Relaxed point defects in PdInSb (F-43m)

Each is one defect in a periodic cell, named by the atoms that it adds and removes. Nearby atoms may have rearranged, and its site needn't be the most stable one. Unless it was free, the lattice is the bulk crystal's, which may come from another functional.

One interstitial H atom (HIn16Pd16Sb16), relaxed in r2SCAN with the lattice free:
49
Lattice="6.4972 -6.4917 -6.5357 6.4948 6.5353 6.4902 6.4511 -6.4544 6.4528" pbc="T T T"
In 8.09 -4.852 -4.83
Pd 9.703 -6.465 -3.279
Pd 6.484 -3.25 -3.261
Sb 11.328 -8.093 -1.684
In 11.347 -4.848 -1.683
Sb 4.878 -1.645 -1.657
Sb 8.105 -4.872 -1.62
Pd 12.955 -6.468 -0.054
Pd 9.742 -3.224 -0.054
Pd 12.974 0.016 -0.042
In 11.326 -8.092 1.545
In 14.578 -4.836 1.547
In 4.743 -1.511 1.485
Sb 14.58 -8.096 1.559
Sb 11.354 -4.852 1.573
In 8.078 -4.843 1.573
Sb 8.111 -1.602 1.575
In 11.341 -1.598 1.571
Sb 14.591 -1.605 1.578
Sb 4.878 1.632 1.619
Sb 11.371 1.642 1.598
Pd 6.304 -3.075 3.047
Pd 9.711 -6.475 3.176
Pd 12.986 -3.209 3.183
Pd 9.742 0.028 3.198
Pd 6.483 3.236 3.224
H 7.267 -4.081 4.054
In 14.565 -8.069 4.78
In 11.419 -4.814 4.787
Sb 14.624 -4.832 4.804
In 8.077 -1.599 4.816
Sb 11.353 -1.601 4.825
In 14.578 -1.574 4.809
Sb 8.103 1.593 4.845
In 11.346 1.657 4.821
In 8.088 4.805 4.826
Sb 4.874 4.867 4.867
Sb 8.352 -5.123 5.096
Pd 12.969 -6.429 6.402
Pd 9.71 -3.203 6.449
Pd 16.195 -3.183 6.437
Pd 12.954 0.026 6.44
Pd 9.701 3.253 6.438
In 14.565 -4.807 8.042
In 11.325 -1.571 8.064
Sb 14.579 -1.586 8.068
Sb 11.326 1.657 8.065
Pd 9.699 0.027 9.691
In 11.32 1.687 11.312
